Relaxed surfaces of CoGa2Ta3Sc9Nb9O48 (P1)

Miller indices refer to the conventional cell with roughly a = 6.9 Å, b = 11.3 Å, c = 10.8 Å, alpha = 90.1°, beta = 105.1°, gamma = 90.0°. A slab's termination, or an adsorbate's site, needn't be the most stable one. Unless it was free, the lattice is the bulk crystal's, which may come from another functional.

A (010) slab with CH3 added as an adsorbate (CCoGa2H3Nb9O48Sc9Ta3, net moment 3 μB), relaxed in r2SCAN with the first 24 atoms held:
76
Lattice="6.9221 0 0 -2.8271 10.4511 0 0 0 24.9893" pbc="T T F"
O 4.374 2.461 6.217
O 1.141 2.759 6.213
O 1.126 5.942 6.219
O 4.826 6.24 6.219
O -2.138 9.429 6.232
O 1.577 9.712 6.228
Co -0.279 9.577 6.702
Ga -0.706 2.614 6.753
Ga 2.978 6.082 6.763
Ta 2.754 2.603 7.204
Ta -0.483 6.092 7.207
Ta 3.18 9.573 7.232
O 2.368 0.714 7.68
O 6.39 1.023 7.701
O -0.866 4.191 7.711
O 3.142 4.504 7.705
O 2.8 7.675 7.701
O -0.098 7.981 7.695
O 4.091 2.499 8.922
O 1.429 2.715 8.916
O 0.847 5.971 8.93
O 5.092 6.199 8.929
O -2.396 9.47 8.936
O 1.836 9.688 8.934
Nb 0.976 0.842 9.266
Nb 4.596 4.348 9.313
Nb 1.29 7.856 9.276
Sc 4.405 0.868 10.063
Sc 1.133 4.34 10.057
Sc 4.79 7.835 10.066
O 6.433 1.249 10.488
O -0.897 3.992 10.511
O 3.162 4.706 10.504
O 2.761 7.452 10.491
O 2.356 0.5 10.555
O -0.084 8.204 10.563
O 4.191 2.257 11.824
O 1.334 2.974 11.845
O 0.923 5.729 11.828
O 4.995 6.456 11.821
O -2.282 9.201 11.805
O 1.734 9.94 11.794
Sc -0.691 2.607 12.101
Sc 2.961 6.071 12.095
Sc -0.276 9.605 12.17
Nb -0.523 6.022 12.945
Nb 3.189 9.588 12.877
Nb 2.778 2.622 12.965
O 6.403 0.986 13.378
O 2.781 7.692 13.397
O -0.916 4.229 13.452
O 3.163 4.471 13.455
O 2.53 0.753 13.598
O -0.219 7.954 13.653
O 1.758 9.615 14.55
O 0.997 5.971 14.591
O 4.979 6.192 14.64
O -2.407 9.509 14.576
O 4.136 2.549 14.682
O 1.209 2.698 14.661
Nb 1.544 7.777 15.049
Nb 0.586 0.914 15.198
Nb 4.523 4.376 15.22
Sc -1.581 7.95 15.364
Sc 3.9 0.776 15.452
Sc 1.063 4.338 15.668
O 5.979 1.003 16.175
O 2.07 0.581 16.307
O -0.883 4.236 16.292
O 3.022 4.568 16.301
O 3.136 7.667 16.263
O 0.211 8.021 16.32
C 3.146 7.56 17.689
H 3.489 6.563 17.972
H 2.145 7.723 18.093
H 3.811 8.32 18.11

A (010) slab with CH3 added as an adsorbate (CCoGa2H3Nb9O48Sc9Ta3, net moment 3 μB), relaxed in r2SCAN with the first 24 atoms held:
76
Lattice="6.9221 0 0 -2.8271 10.4511 0 0 0 24.9893" pbc="T T F"
O 2.412 0.699 6.226
O 6.364 1.031 6.216
O -0.847 4.181 6.213
O 3.101 4.52 6.217
O 2.834 7.672 6.214
O -0.139 8.005 6.214
Sc 4.39 0.867 6.778
Sc 1.126 4.348 6.781
Sc -2.113 7.838 6.773
Nb 0.924 0.863 7.316
Nb 4.59 4.353 7.307
Nb 1.346 7.835 7.307
O 4.193 2.488 7.841
O 1.319 2.728 7.847
O 0.943 5.972 7.839
O 4.991 6.217 7.839
O -2.305 9.451 7.847
O 1.742 9.698 7.844
O 6.439 0.986 9.049
O -0.927 4.231 9.04
O 3.195 4.475 9.046
O -0.058 7.961 9.046
O 2.317 0.744 9.061
O 2.738 7.71 9.051
Nb 2.766 2.61 9.516
Nb -0.502 6.096 9.513
Nb 3.173 9.575 9.506
Sc -0.686 2.606 10.268
Sc 2.953 6.092 10.265
Sc -0.286 9.577 10.278
O 4.199 2.245 10.665
O 1.341 2.99 10.666
O 0.924 5.726 10.669
O 4.987 6.466 10.66
O -2.321 9.207 10.663
O 1.749 9.941 10.666
O 2.371 0.494 11.975
O 6.43 1.255 11.979
O -0.889 3.991 11.964
O 3.164 4.729 11.96
O 2.744 7.455 11.975
O -0.123 8.196 11.989
Sc 4.412 0.851 12.367
Sc 1.14 4.356 12.383
Sc 4.756 7.865 12.353
Nb 0.947 0.848 13.149
Nb 4.583 4.292 13.1
Nb 1.318 7.864 13.141
O 4.106 2.507 13.564
O 1.402 2.732 13.581
O 0.873 5.976 13.631
O 5.056 6.202 13.591
O -2.381 9.481 13.568
O 1.793 9.669 13.569
O 3.11 4.507 14.734
O 2.34 0.759 14.793
O 6.356 1.037 14.763
O -0.887 4.196 14.757
O 2.79 7.681 14.76
O -0.112 7.952 14.824
Ta -0.601 6.147 15.163
Ta 2.687 2.59 15.292
Ta 3.17 9.597 15.347
Ga 3.031 6.1 15.6
Ga 6.159 2.604 15.702
Co -0.294 9.6 15.9
O 4.32 2.497 16.271
O 1.09 2.807 16.298
O 4.807 6.245 16.267
O 1.174 5.93 16.367
O -2.238 9.424 16.367
O 1.652 9.725 16.369
C 1.043 5.715 17.792
H 1.333 4.692 18.034
H 0.006 5.874 18.092
H 1.669 6.43 18.328

A (010) slab with CH3 added as an adsorbate (CCoGa2H3Nb9O48Sc9Ta3, net moment 3 μB), relaxed in r2SCAN with the first 24 atoms held:
76
Lattice="6.9221 0 0 -2.8271 10.4511 0 0 0 24.9893" pbc="T T F"
O 4.374 2.461 6.217
O 1.141 2.759 6.213
O 1.126 5.942 6.219
O 4.826 6.24 6.219
O -2.138 9.429 6.232
O 1.577 9.712 6.228
Co -0.279 9.577 6.702
Ga -0.706 2.614 6.753
Ga 2.978 6.082 6.763
Ta 2.754 2.603 7.204
Ta -0.483 6.092 7.207
Ta 3.18 9.573 7.232
O 2.368 0.714 7.68
O 6.39 1.023 7.701
O -0.866 4.191 7.711
O 3.142 4.504 7.705
O 2.8 7.675 7.701
O -0.098 7.981 7.695
O 4.091 2.499 8.922
O 1.429 2.715 8.916
O 0.847 5.971 8.93
O 5.092 6.199 8.929
O -2.396 9.47 8.936
O 1.836 9.688 8.934
Nb 1.002 0.839 9.272
Nb 4.586 4.349 9.329
Nb 1.279 7.858 9.251
Sc 4.474 0.873 10.062
Sc 1.106 4.341 10.055
Sc 4.754 7.831 10.066
O 2.409 0.496 10.505
O 6.484 1.25 10.546
O 3.147 4.714 10.504
O 2.738 7.462 10.5
O -0.12 8.191 10.506
O -0.921 3.983 10.552
O 4.242 2.236 11.798
O 1.324 2.978 11.786
O 0.906 5.728 11.825
O -2.313 9.219 11.831
O 1.771 9.944 11.825
O 4.972 6.447 11.851
Sc 2.93 6.131 12.101
Sc -0.261 9.537 12.096
Sc -0.671 2.608 12.171
Nb 2.784 2.62 12.864
Nb -0.503 6.101 12.967
Nb 3.167 9.509 12.953
O 2.358 0.725 13.386
O 3.155 4.471 13.365
O 2.767 7.717 13.473
O -0.094 7.951 13.457
O -0.725 4.228 13.595
O 6.284 0.989 13.651
O 1.339 2.645 14.54
O 4.085 2.533 14.568
O -2.248 9.463 14.597
O 1.726 9.68 14.647
O 0.876 6.037 14.685
O 4.883 6.175 14.668
Nb 1.152 0.814 15.057
Nb 4.248 4.392 15.189
Nb 1.25 7.864 15.228
Sc 4.94 0.988 15.354
Sc 0.643 4.255 15.44
Sc 4.706 7.82 15.662
O 2.719 4.482 16.166
O 2.728 0.706 16.281
O -0.189 1.054 16.316
O 5.733 4.044 16.294
O 2.764 7.717 16.303
O -0.259 8.05 16.3
C 2.735 0.533 17.701
H 0.221 9.965 17.944
H 1.735 0.702 18.108
H 3.416 1.262 18.152

A (010) slab with CH3 added as an adsorbate (CCoGa2H3Nb9O48Sc9Ta3, net moment 3 μB), relaxed in r2SCAN with the first 24 atoms held:
76
Lattice="6.9221 0 0 -2.8271 10.4511 0 0 0 24.9893" pbc="T T F"
O 2.412 0.699 6.226
O 6.364 1.031 6.216
O -0.847 4.181 6.213
O 3.101 4.52 6.217
O 2.834 7.672 6.214
O -0.139 8.005 6.214
Sc 4.39 0.867 6.778
Sc 1.126 4.348 6.781
Sc -2.113 7.838 6.773
Nb 0.924 0.863 7.316
Nb 4.59 4.353 7.307
Nb 1.346 7.835 7.307
O 4.193 2.488 7.841
O 1.319 2.728 7.847
O 0.943 5.972 7.839
O 4.991 6.217 7.839
O -2.305 9.451 7.847
O 1.742 9.698 7.844
O 6.439 0.986 9.049
O -0.927 4.231 9.04
O 3.195 4.475 9.046
O -0.058 7.961 9.046
O 2.317 0.744 9.061
O 2.738 7.71 9.051
Nb 2.769 2.611 9.505
Nb -0.499 6.098 9.514
Nb 3.175 9.576 9.516
Sc -0.691 2.605 10.266
Sc 2.964 6.096 10.267
Sc -0.292 9.575 10.279
O 4.198 2.248 10.661
O 1.337 2.982 10.658
O 0.933 5.72 10.658
O 4.996 6.462 10.673
O -2.326 9.2 10.672
O 1.746 9.943 10.669
O 2.372 0.498 11.968
O 6.431 1.257 11.982
O -0.885 3.986 11.979
O 3.168 4.725 11.96
O 2.745 7.453 11.975
O -0.121 8.194 11.976
Sc 1.154 4.321 12.34
Sc 4.403 0.889 12.365
Sc 4.765 7.834 12.396
Nb 0.952 0.856 13.148
Nb 4.591 4.334 13.118
Nb 1.323 7.911 13.126
O 4.118 2.522 13.58
O 1.406 2.73 13.583
O 0.868 5.956 13.589
O 5.047 6.188 13.634
O -2.369 9.481 13.57
O 1.808 9.687 13.554
O 2.818 7.677 14.734
O 2.375 0.748 14.777
O 6.387 1.025 14.777
O -0.879 4.199 14.805
O 3.132 4.5 14.759
O -0.095 7.945 14.776
Ta -0.354 6.082 15.163
Ta 2.724 2.577 15.3
Ta 3.213 9.584 15.337
Ga 2.923 6.088 15.604
Ga 6.197 2.591 15.726
Co -0.251 9.587 15.87
O 4.353 2.477 16.286
O 1.124 2.766 16.298
O 1.144 5.919 16.275
O 4.78 6.234 16.366
O -2.201 9.384 16.369
O 1.687 9.707 16.35
C 4.914 6.537 17.776
H 4.569 7.554 17.961
H -0.959 6.459 18.063
H 4.343 5.813 18.358

A (010) slab with CH3 added as an adsorbate (CCoGa2H3Nb9O48Sc9Ta3, net moment 3 μB), relaxed in r2SCAN with the first 24 atoms held:
76
Lattice="6.9221 0 0 -2.8271 10.4511 0 0 0 24.9893" pbc="T T F"
O 2.412 0.699 6.226
O 6.364 1.031 6.216
O -0.847 4.181 6.213
O 3.101 4.52 6.217
O 2.834 7.672 6.214
O -0.139 8.005 6.214
Sc 4.39 0.867 6.778
Sc 1.126 4.348 6.781
Sc -2.113 7.838 6.773
Nb 0.924 0.863 7.316
Nb 4.59 4.353 7.307
Nb 1.346 7.835 7.307
O 4.193 2.488 7.841
O 1.319 2.728 7.847
O 0.943 5.972 7.839
O 4.991 6.217 7.839
O -2.305 9.451 7.847
O 1.742 9.698 7.844
O 6.439 0.986 9.049
O -0.927 4.231 9.04
O 3.195 4.475 9.046
O -0.058 7.961 9.046
O 2.317 0.744 9.061
O 2.738 7.71 9.051
Nb 2.761 2.611 9.509
Nb -0.498 6.097 9.511
Nb 3.176 9.573 9.518
Sc -0.698 2.609 10.267
Sc 2.969 6.093 10.273
Sc -0.288 9.573 10.27
O 4.192 2.241 10.663
O 1.331 2.976 10.661
O 0.934 5.728 10.66
O 4.999 6.468 10.669
O -2.323 9.211 10.68
O 1.748 9.944 10.67
O 2.365 0.495 11.967
O 6.421 1.241 11.998
O -0.897 3.973 11.96
O 3.158 4.726 11.959
O 2.766 7.46 11.986
O -0.105 8.207 11.964
Sc 4.39 0.886 12.362
Sc 1.133 4.338 12.358
Sc 4.787 7.842 12.399
Nb 0.957 0.866 13.141
Nb 4.59 4.347 13.113
Nb 1.303 7.801 13.122
O 4.11 2.518 13.58
O 1.397 2.723 13.578
O 0.858 5.97 13.566
O 5.069 6.185 13.578
O -2.338 9.481 13.635
O 1.8 9.68 13.586
O 2.359 0.767 14.775
O 6.367 1.026 14.8
O -0.874 4.2 14.766
O 3.114 4.513 14.756
O 2.799 7.681 14.767
O -0.114 7.941 14.751
Ta 3.063 9.607 15.223
Ta 2.727 2.615 15.296
Ta -0.496 6.099 15.287
Ga 6.19 2.626 15.72
Ga 2.959 6.089 15.699
Co -0.259 9.577 15.729
O 4.347 2.485 16.286
O 1.115 2.766 16.291
O 1.116 5.949 16.279
O 4.807 6.255 16.284
O 1.644 9.749 16.333
O -2.269 9.401 16.455
C -2.36 9.122 17.864
H -2.008 8.107 18.05
H 3.528 9.215 18.198
H -1.746 9.839 18.411
